Relaxed structures: Zr4AlGe7

One point defect at a time was put into Zr4AlGe7: Ge vacancy (site 1 of 5); Al-on-Ge antisite (site 5 of 5). The perfect cell has 48 atoms. Its lattice was held, and the atoms relaxed.

A neutral Ge vacancy (site 1 of 5) in Zr4AlGe7 (C2), 48-atom cell, relaxed in r2SCAN:
47
Lattice="-7.5996 0 0 0 7.5996 0 1.8999 1.8999 -15.0843" pbc="T T T"
Ge -0.001 3.801 -15.058
Al -1.848 5.752 -15.083
Zr -3.799 1.885 -12.843
Zr -0.001 1.98 -12.775
Zr 0 5.62 -12.773
Zr -3.801 5.715 -12.841
Ge -5.745 7.6 -12.481
Ge -1.856 7.599 -12.479
Ge -5.665 3.799 -12.264
Ge -1.936 3.799 -12.265
Ge -3.801 7.6 -10.555
Ge 0 3.798 -10.458
Ge 0.001 7.6 -10.545
Ge -3.8 3.799 -10.427
Zr -5.699 1.89 -9.726
Zr -1.901 1.889 -9.739
Zr -5.7 5.709 -9.731
Zr -1.901 5.71 -9.735
Ge -3.793 1.893 -7.542
Ge -0.008 1.899 -7.539
Ge -5.699 3.799 -7.542
Ge -1.899 3.799 -7.541
Ge -3.799 5.707 -7.546
Ge -0.002 5.702 -7.542
Ge -5.699 7.599 -7.544
Ge -1.899 7.599 -7.542
Zr -3.79 3.799 -5.359
Zr -0.009 3.8 -5.354
Zr -3.789 7.601 -5.345
Zr -0.01 7.6 -5.349
Ge -5.699 1.9 -4.657
Ge -5.698 5.7 -4.626
Ge -1.9 1.901 -4.53
Ge -1.901 5.699 -4.539
Ge -5.699 3.765 -2.82
Ge -5.699 7.635 -2.82
Ge -1.9 3.845 -2.603
Ge -1.9 7.556 -2.606
Zr -3.88 5.701 -2.309
Zr 0.08 5.7 -2.311
Zr -3.785 1.9 -2.242
Zr -0.015 1.901 -2.244
Ge -5.699 1.9 0
Al -0.051 3.851 0
Ge -5.701 5.7 -0.026
Al -3.746 7.546 0
Al -0.052 7.548 -0.002

A neutral Ge vacancy (site 1 of 5) in Zr4AlGe7 (C2), 48-atom cell, relaxed in PBEsol (doubtful: it relaxed to a cell whose proportions differ from the given one's by over 8%):
47
Lattice="-7.5679 0 0 0 7.5679 0 1.892 1.892 -14.8134" pbc="T T T"
Ge -0.001 3.785 -14.789
Zr -3.784 1.875 -12.598
Zr -3.784 5.693 -12.595
Zr -0.001 1.964 -12.531
Zr 0 5.604 -12.528
Ge -5.719 7.568 -12.257
Ge -1.85 7.568 -12.254
Ge -5.641 3.783 -12.079
Ge -1.928 3.783 -12.08
Ge -3.785 7.568 -10.333
Ge 0.001 7.569 -10.315
Ge -3.784 3.783 -10.222
Ge 0 3.782 -10.249
Zr -5.675 1.884 -9.565
Zr -1.894 1.883 -9.577
Zr -5.675 5.684 -9.57
Zr -1.893 5.685 -9.574
Ge -3.779 1.887 -7.407
Ge -0.006 1.891 -7.403
Ge -5.675 3.783 -7.407
Ge -1.892 3.784 -7.407
Ge -3.783 5.682 -7.41
Ge -0.002 5.678 -7.407
Ge -5.676 7.568 -7.407
Ge -1.891 7.567 -7.407
Zr -3.776 3.783 -5.248
Zr -0.008 3.784 -5.244
Zr -3.775 7.569 -5.236
Zr -0.009 7.569 -5.24
Ge -5.675 1.892 -4.591
Ge -5.674 5.676 -4.565
Ge -1.892 1.893 -4.48
Ge -1.893 5.675 -4.498
Ge -5.675 3.749 -2.734
Ge -5.675 7.604 -2.733
Ge -1.892 3.827 -2.556
Ge -1.892 7.526 -2.559
Zr -3.856 5.677 -2.283
Zr 0.072 5.676 -2.285
Zr -3.767 1.892 -2.216
Zr -0.017 1.892 -2.218
Ge -5.676 1.892 0
Al -3.716 3.853 0.001
Al -0.067 3.851 0
Ge -5.677 5.677 -0.025
Al -3.713 7.497 0
Al -0.069 7.5 -0.001

A neutral Al-on-Ge antisite (site 5 of 5) in Zr4AlGe7 (C2), 48-atom cell, relaxed in r2SCAN:
48
Lattice="-7.5996 0 0 0 7.5996 0 1.8999 1.8999 -15.0843" pbc="T T T"
Ge -3.798 3.8 -15.055
Ge -0.002 3.8 -15.055
Ge -3.796 7.6 -15.08
Ge -0.004 7.6 -15.08
Al -1.899 1.911 -15.037
Al -1.9 5.688 -15.037
Zr -3.833 1.863 -12.833
Zr 0.033 1.863 -12.833
Zr -3.832 5.736 -12.834
Zr 0.033 5.736 -12.833
Al -1.9 3.8 -12.418
Ge -5.699 3.8 -12.305
Ge -5.7 7.599 -12.29
Ge -1.9 7.6 -12.231
Ge -3.758 3.8 -10.6
Ge -0.042 3.8 -10.6
Ge -3.815 7.6 -10.442
Ge 0.014 7.6 -10.441
Zr -5.7 1.921 -9.724
Zr -1.9 1.896 -9.733
Zr -5.7 5.679 -9.724
Zr -1.9 5.704 -9.732
Ge -3.801 1.906 -7.548
Ge 0 1.906 -7.548
Ge -5.7 3.799 -7.543
Ge -1.9 3.799 -7.547
Ge -3.801 5.695 -7.548
Ge 0 5.695 -7.548
Ge -5.7 7.6 -7.541
Ge -1.9 7.599 -7.547
Zr -3.799 3.798 -5.356
Zr -0.001 3.8 -5.355
Zr -3.799 7.602 -5.36
Zr -0.001 7.6 -5.358
Ge -5.699 1.9 -4.606
Ge -1.9 1.9 -4.607
Ge -5.698 5.701 -4.608
Ge -1.902 5.7 -4.609
Ge -5.698 3.799 -2.78
Ge -1.901 3.799 -2.781
Ge -5.698 7.6 -2.782
Ge -1.902 7.6 -2.783
Zr -3.799 1.9 -2.218
Zr 0 1.9 -2.24
Zr -3.799 5.7 -2.226
Zr 0 5.7 -2.24
Al 0 3.801 0.001
Al 0 7.597 0.001

A neutral Al-on-Ge antisite (site 5 of 5) in Zr4AlGe7 (C2), 48-atom cell, relaxed in PBEsol (doubtful: it relaxed to a cell whose proportions differ from the given one's by over 8%):
48
Lattice="-7.5679 0 0 0 7.5679 0 1.892 1.892 -14.8134" pbc="T T T"
Al -1.891 1.9 -14.771
Ge -3.781 3.784 -14.788
Ge -0.003 3.784 -14.788
Al -1.892 5.668 -14.771
Ge -3.781 7.568 -14.81
Ge -0.003 7.568 -14.81
Zr -3.814 1.857 -12.588
Zr 0.031 1.857 -12.588
Zr -3.814 5.711 -12.589
Zr 0.031 5.711 -12.588
Al -1.892 3.784 -12.203
Ge -5.676 3.784 -12.112
Ge -5.676 7.568 -12.094
Ge -1.892 7.568 -12.04
Ge -3.748 3.784 -10.372
Ge -0.037 3.784 -10.372
Ge -3.798 7.568 -10.23
Ge 0.014 7.568 -10.23
Zr -5.676 1.913 -9.562
Zr -1.892 1.888 -9.568
Zr -5.676 5.655 -9.562
Zr -1.893 5.679 -9.568
Ge -3.785 1.898 -7.411
Ge 0 1.898 -7.41
Ge -5.676 3.784 -7.405
Ge -1.892 3.784 -7.41
Ge -3.785 5.671 -7.411
Ge 0 5.671 -7.41
Ge -5.676 7.568 -7.406
Ge -1.892 7.568 -7.41
Zr -3.783 3.783 -5.244
Zr -0.001 3.784 -5.243
Zr -3.784 7.57 -5.248
Zr 0 7.568 -5.247
Ge -5.675 1.892 -4.552
Ge -1.892 1.892 -4.552
Ge -5.674 5.677 -4.554
Ge -1.893 5.677 -4.555
Ge -5.674 3.783 -2.707
Ge -1.893 3.783 -2.707
Ge -5.674 7.568 -2.709
Ge -1.893 7.568 -2.71
Zr -3.783 1.892 -2.198
Zr 0 1.892 -2.217
Zr -3.783 5.676 -2.205
Zr 0 5.676 -2.218
Al 0 3.785 -0.001
Al 0 7.566 -0.001
